Relaxed surfaces of PtNi2 (P4/mmm)

Miller indices refer to the conventional cell with roughly a = 2.7 Å, c = 20.8 Å. A slab's termination, or an adsorbate's site, needn't be the most stable one. Unless it was free, the lattice is the bulk crystal's, which may come from another functional.

A (001) slab (8 Ni and 4 Pt atoms, net moment 7.4 μB), relaxed in r2SCAN with the first 9 atoms held:
12
Lattice="2.6626 0 0 0 2.6626 0 0 0 32.9261" pbc="T T F"
Pt 0 0 5.895
Pt 1.331 1.331 7.978
Ni 0 0 9.761
Ni 1.331 1.331 11.321
Ni 0 0 12.897
Ni 1.331 1.331 14.453
Pt 0 0 16.271
Ni 1.331 1.331 18.09
Ni 0 0 19.646
Ni 1.331 1.331 21.216
Ni 0 0 22.784
Pt 1.331 1.331 24.541

A (001) slab with H2O added as an adsorbate (2 H, 32 Ni, 1 O and 16 Pt atoms, net moment 29.6 μB), relaxed in r2SCAN with the first 40 atoms held:
51
Lattice="5.3252 0 0 0 5.3252 0 0 0 32.9261" pbc="T T F"
Pt 1.331 1.331 5.882
Pt 3.994 1.331 5.882
Pt 1.331 3.994 5.882
Pt 3.994 3.994 5.882
Ni 0 0 7.639
Ni 2.663 0 7.639
Ni 0 2.663 7.639
Ni 2.663 2.663 7.639
Ni 1.331 1.331 9.205
Ni 3.994 1.331 9.205
Ni 1.331 3.994 9.205
Ni 3.994 3.994 9.205
Ni 0 0 10.78
Ni 2.663 0 10.78
Ni 0 2.663 10.78
Ni 2.663 2.663 10.78
Ni 1.331 1.331 12.337
Ni 3.994 1.331 12.337
Ni 1.331 3.994 12.337
Ni 3.994 3.994 12.337
Pt 0 0 14.155
Pt 2.663 0 14.155
Pt 0 2.663 14.155
Pt 2.663 2.663 14.155
Ni 1.331 1.331 15.973
Ni 3.994 1.331 15.973
Ni 1.331 3.994 15.973
Ni 3.994 3.994 15.973
Ni 0 0 17.53
Ni 2.663 0 17.53
Ni 0 2.663 17.53
Ni 2.663 2.663 17.53
Ni 1.331 1.331 19.105
Ni 3.994 1.331 19.105
Ni 1.331 3.994 19.105
Ni 3.994 3.994 19.105
Ni 0 0 20.665
Ni 2.663 0 20.665
Ni 0 2.663 20.665
Ni 2.663 2.663 20.665
Pt 1.332 1.33 22.361
Pt 3.98 3.982 22.447
Pt 3.997 1.331 22.512
Pt 1.33 3.994 22.512
Pt 2.45 0.41 24.643
Pt 5.137 5.129 24.623
Pt 0.443 2.439 24.655
Pt 3.142 3.11 24.758
H 1.854 2.799 27.031
H 3 1.791 27.053
O 2.822 2.744 27.079

A (001) slab (32 Ni and 16 Pt atoms, net moment 29.6 μB), relaxed in r2SCAN with the first 40 atoms held:
48
Lattice="5.3252 0 0 0 5.3252 0 0 0 32.9261" pbc="T T F"
Pt 1.331 1.331 5.882
Pt 3.994 1.331 5.882
Pt 1.331 3.994 5.882
Pt 3.994 3.994 5.882
Ni 0 0 7.639
Ni 2.663 0 7.639
Ni 0 2.663 7.639
Ni 2.663 2.663 7.639
Ni 1.331 1.331 9.205
Ni 3.994 1.331 9.205
Ni 1.331 3.994 9.205
Ni 3.994 3.994 9.205
Ni 0 0 10.78
Ni 2.663 0 10.78
Ni 0 2.663 10.78
Ni 2.663 2.663 10.78
Ni 1.331 1.331 12.337
Ni 3.994 1.331 12.337
Ni 1.331 3.994 12.337
Ni 3.994 3.994 12.337
Pt 0 0 14.155
Pt 2.663 0 14.155
Pt 0 2.663 14.155
Pt 2.663 2.663 14.155
Ni 1.331 1.331 15.973
Ni 3.994 1.331 15.973
Ni 1.331 3.994 15.973
Ni 3.994 3.994 15.973
Ni 0 0 17.53
Ni 2.663 0 17.53
Ni 0 2.663 17.53
Ni 2.663 2.663 17.53
Ni 1.331 1.331 19.105
Ni 3.994 1.331 19.105
Ni 1.331 3.994 19.105
Ni 3.994 3.994 19.105
Ni 0 0 20.665
Ni 2.663 0 20.665
Ni 0 2.663 20.665
Ni 2.663 2.663 20.665
Pt 1.333 1.332 22.375
Pt 3.995 3.995 22.381
Pt 3.996 1.332 22.531
Pt 1.333 3.995 22.531
Pt 2.346 0.321 24.652
Pt 0.322 2.346 24.652
Pt 2.984 2.983 24.654
Pt 5.01 5.009 24.652

A (001) slab with NH3 added as an adsorbate (3 H, 1 N, 32 Ni and 16 Pt atoms, net moment 29.3 μB), relaxed in r2SCAN with the first 40 atoms held:
52
Lattice="5.3252 0 0 0 5.3252 0 0 0 32.9261" pbc="T T F"
Pt 1.331 1.331 5.882
Pt 3.994 1.331 5.882
Pt 1.331 3.994 5.882
Pt 3.994 3.994 5.882
Ni 0 0 7.639
Ni 2.663 0 7.639
Ni 0 2.663 7.639
Ni 2.663 2.663 7.639
Ni 1.331 1.331 9.205
Ni 3.994 1.331 9.205
Ni 1.331 3.994 9.205
Ni 3.994 3.994 9.205
Ni 0 0 10.78
Ni 2.663 0 10.78
Ni 0 2.663 10.78
Ni 2.663 2.663 10.78
Ni 1.331 1.331 12.337
Ni 3.994 1.331 12.337
Ni 1.331 3.994 12.337
Ni 3.994 3.994 12.337
Pt 0 0 14.155
Pt 2.663 0 14.155
Pt 0 2.663 14.155
Pt 2.663 2.663 14.155
Ni 1.331 1.331 15.973
Ni 3.994 1.331 15.973
Ni 1.331 3.994 15.973
Ni 3.994 3.994 15.973
Ni 0 0 17.53
Ni 2.663 0 17.53
Ni 0 2.663 17.53
Ni 2.663 2.663 17.53
Ni 1.331 1.331 19.105
Ni 3.994 1.331 19.105
Ni 1.331 3.994 19.105
Ni 3.994 3.994 19.105
Ni 0 0 20.665
Ni 2.663 0 20.665
Ni 0 2.663 20.665
Ni 2.663 2.663 20.665
Pt 3.99 3.991 22.356
Pt 1.308 1.307 22.459
Pt 3.984 1.331 22.515
Pt 1.33 3.983 22.519
Pt 2.456 2.456 24.646
Pt 3.062 5.091 24.643
Pt 5.088 3.082 24.653
Pt 0.437 0.458 24.775
N 0.181 0.262 26.885
H 5.205 4.636 27.071
H 4.792 0.921 27.172
H 1.063 0.46 27.343
